Relaxed crystal structures

SnGe2O6 (P-31m), relaxed in r2SCAN:
{"group": "P-31m", "cell": {"a": 4.873, "c": 4.425}, "sites": [["Sn", "1a", 0, 0, 0], ["Ge", "2d", "1/3", "2/3", 0.5], ["O", "6k", 0.3529, 0, 0.2684]]}

Sn2Ge3SiO12 (Cmm2), relaxed in r2SCAN:
{"group": "Cmm2", "cell": {"a": 6.36, "b": 6.356, "c": 8.832}, "sites": [["Sn", "2a", 0, 0, 0], ["Si", "2a", 0, 0, 0.3299], ["Ge", "2a", 0, 0, 0.6599], ["Ge", "2b", 0, 0.5, 0.1678], ["Sn", "2b", 0, 0.5, 0.4936], ["Ge", "2b", 0, 0.5, 0.8299], ["O", "4d", 0.3183, 0, -0.0009], ["O", "4d", 0.2903, 0, 0.3205], ["O", "4d", 0.2985, 0, 0.6717], ["O", "4e", 0, 0.1958, 0.1828], ["O", "4e", 0, 0.1782, 0.4875], ["O", "4e", 0, 0.2012, 0.8197]]}

HfSnGeO6 (P42nm), relaxed in r2SCAN:
{"group": "P4_2nm", "cell": {"a": 4.678, "c": 9.288}, "sites": [["Ge", "2a", 0, 0, 0], ["Sn", "2a", 0, 0, 0.3332], ["Hf", "2a", 0, 0, 0.6653], ["O", "4c", 0.2894, 0.2894, -0.0001], ["O", "4c", 0.311, 0.311, 0.3447], ["O", "4c", 0.3129, 0.3129, 0.6555]]}

AlSn2Ge2TaO12 (Cmm2), relaxed in r2SCAN:
{"group": "Cmm2", "cell": {"a": 6.448, "b": 6.502, "c": 9.054}, "sites": [["Sn", "2a", 0, 0, 0], ["Ta", "2a", 0, 0, 0.3324], ["Ge", "2a", 0, 0, 0.6782], ["Al", "2b", 0, 0.5, 0.1664], ["Sn", "2b", 0, 0.5, 0.5098], ["Ge", "2b", 0, 0.5, 0.842], ["O", "4d", 0.3158, 0, 0.0034], ["O", "4d", 0.306, 0, 0.3302], ["O", "4d", 0.2991, 0, 0.6838], ["O", "4e", 0, 0.2067, 0.1786], ["O", "4e", 0, 0.1838, 0.514], ["O", "4e", 0, 0.2014, 0.8283]]}

SnGeO4 (I41/a), relaxed in r2SCAN:
{"group": "I4_1/a", "origin": 1, "cell": {"a": 4.806, "c": 10.752}, "sites": [["Ge", "4a", 0, 0, 0], ["Sn", "4b", 0, 0, 0.5], ["O", "16f", 0.2661, 0.183, 0.0802]]}

Sn3Ge5Si2O20 (Cmm2), relaxed in r2SCAN:
{"group": "Cmm2", "cell": {"a": 6.348, "b": 6.308, "c": 14.643}, "sites": [["Sn", "2a", 0, 0, 0], ["Si", "2a", 0, 0, 0.1982], ["Ge", "2a", 0, 0, 0.3964], ["Sn", "2a", 0, 0, 0.5934], ["Ge", "2a", 0, 0, 0.7964], ["Ge", "2b", 0, 0.5, 0.0998], ["Sn", "2b", 0, 0.5, 0.2978], ["Si", "2b", 0, 0.5, 0.4964], ["Ge", "2b", 0, 0.5, 0.6968], ["Ge", "2b", 0, 0.5, 0.8933], ["O", "4d", 0.3184, 0, 0.9973], ["O", "4d", 0.2901, 0, 0.1927], ["O", "4d", 0.3035, 0, 0.4072], ["O", "4d", 0.3218, 0, 0.5917], ["O", "4d", 0.3048, 0, 0.7954], ["O", "4e", 0, 0.1965, 0.1097], ["O", "4e", 0, 0.1781, 0.2932], ["O", "4e", 0, 0.2104, 0.4893], ["O", "4e", 0, 0.2002, 0.7013], ["O", "4e", 0, 0.2001, 0.8912]]}

Sn3Ge5Si2O20 (Cmm2), relaxed in HSEsol:
{"group": "Cmm2", "cell": {"a": 6.293, "b": 6.256, "c": 14.533}, "sites": [["Sn", "2a", 0, 0, 0], ["Si", "2a", 0, 0, 0.1982], ["Ge", "2a", 0, 0, 0.3965], ["Sn", "2a", 0, 0, 0.5935], ["Ge", "2a", 0, 0, 0.7964], ["Ge", "2b", 0, 0.5, 0.0997], ["Sn", "2b", 0, 0.5, 0.2978], ["Si", "2b", 0, 0.5, 0.4965], ["Ge", "2b", 0, 0.5, 0.6969], ["Ge", "2b", 0, 0.5, 0.8934], ["O", "4d", 0.3184, 0, 0.9973], ["O", "4d", 0.2902, 0, 0.1926], ["O", "4d", 0.3031, 0, 0.4071], ["O", "4d", 0.3216, 0, 0.592], ["O", "4d", 0.3047, 0, 0.7955], ["O", "4e", 0, 0.1969, 0.1095], ["O", "4e", 0, 0.1784, 0.2933], ["O", "4e", 0, 0.2103, 0.4893], ["O", "4e", 0, 0.2003, 0.7014], ["O", "4e", 0, 0.2002, 0.8912]]}

SnGeSiO6 (P312), relaxed in r2SCAN:
{"group": "P312", "cell": {"a": 4.762, "c": 4.398}, "sites": [["Sn", "1a", 0, 0, 0], ["Ge", "1d", "1/3", "2/3", 0.5], ["Si", "1f", "2/3", "1/3", 0.5], ["O", "6l", 0.3647, 0.0139, 0.2741]]}

Sn3Ge5Si2O20 (P2), relaxed in r2SCAN:
{"group": "P2", "cell": {"a": 4.69, "b": 14.111, "c": 4.426, "beta": 89.44}, "sites": [["Sn", "1a", 0, 0, 0], ["Ge", "1d", 0.5, 0.09, 0.5], ["Si", "1b", 0, 0.1914, 0.5], ["Sn", "1c", 0.5, 0.2886, 0], ["Ge", "1b", 0, 0.3852, 0.5], ["Si", "1d", 0.5, 0.4875, 0.5], ["Sn", "1a", 0, 0.575, 0], ["Ge", "1d", 0.5, 0.6871, 0.5], ["Ge", "1a", 0, 0.7872, 0], ["Ge", "1d", 0.5, 0.885, 0.5], ["O", "2e", 0.3466, 0.9895, 0.2832], ["O", "2e", 0.8307, 0.1035, 0.2739], ["O", "2e", 0.3124, 0.1848, 0.2739], ["O", "2e", 0.8575, 0.2843, 0.2754], ["O", "2e", 0.3317, 0.3969, 0.2727], ["O", "2e", 0.8091, 0.4768, 0.2729], ["O", "2e", 0.3485, 0.5812, 0.2907], ["O", "2e", 0.8198, 0.6888, 0.216], ["O", "2e", 0.3238, 0.7864, 0.2894], ["O", "2e", 0.8208, 0.8854, 0.2176]]}

Sn3Ge5Si2O20 (P2), relaxed in r2SCAN:
{"group": "P2", "cell": {"a": 4.82, "b": 13.716, "c": 4.39, "beta": 90.7}, "sites": [["Sn", "1a", 0, 0, 0], ["Ge", "1d", 0.5, 0.1031, 0.5], ["Si", "1b", 0, 0.1998, 0.5], ["Sn", "1c", 0.5, 0.3034, 0], ["Ge", "1b", 0, 0.3987, 0.5], ["Si", "1d", 0.5, 0.5111, 0.5], ["Sn", "1a", 0, 0.5842, 0], ["Ge", "1c", 0.5, 0.7108, 0], ["Ge", "1b", 0, 0.7884, 0.5], ["Ge", "1d", 0.5, 0.898, 0.5], ["O", "2e", 0.3558, 0.0003, 0.2643], ["O", "2e", 0.8298, 0.11, 0.2756], ["O", "2e", 0.3091, 0.1974, 0.2742], ["O", "2e", 0.8569, 0.2965, 0.2731], ["O", "2e", 0.3264, 0.413, 0.2694], ["O", "2e", 0.8038, 0.4952, 0.2899], ["O", "2e", 0.3553, 0.6012, 0.249], ["O", "2e", 0.8252, 0.6994, 0.2352], ["O", "2e", 0.326, 0.7999, 0.264], ["O", "2e", 0.8244, 0.8913, 0.2733]]}
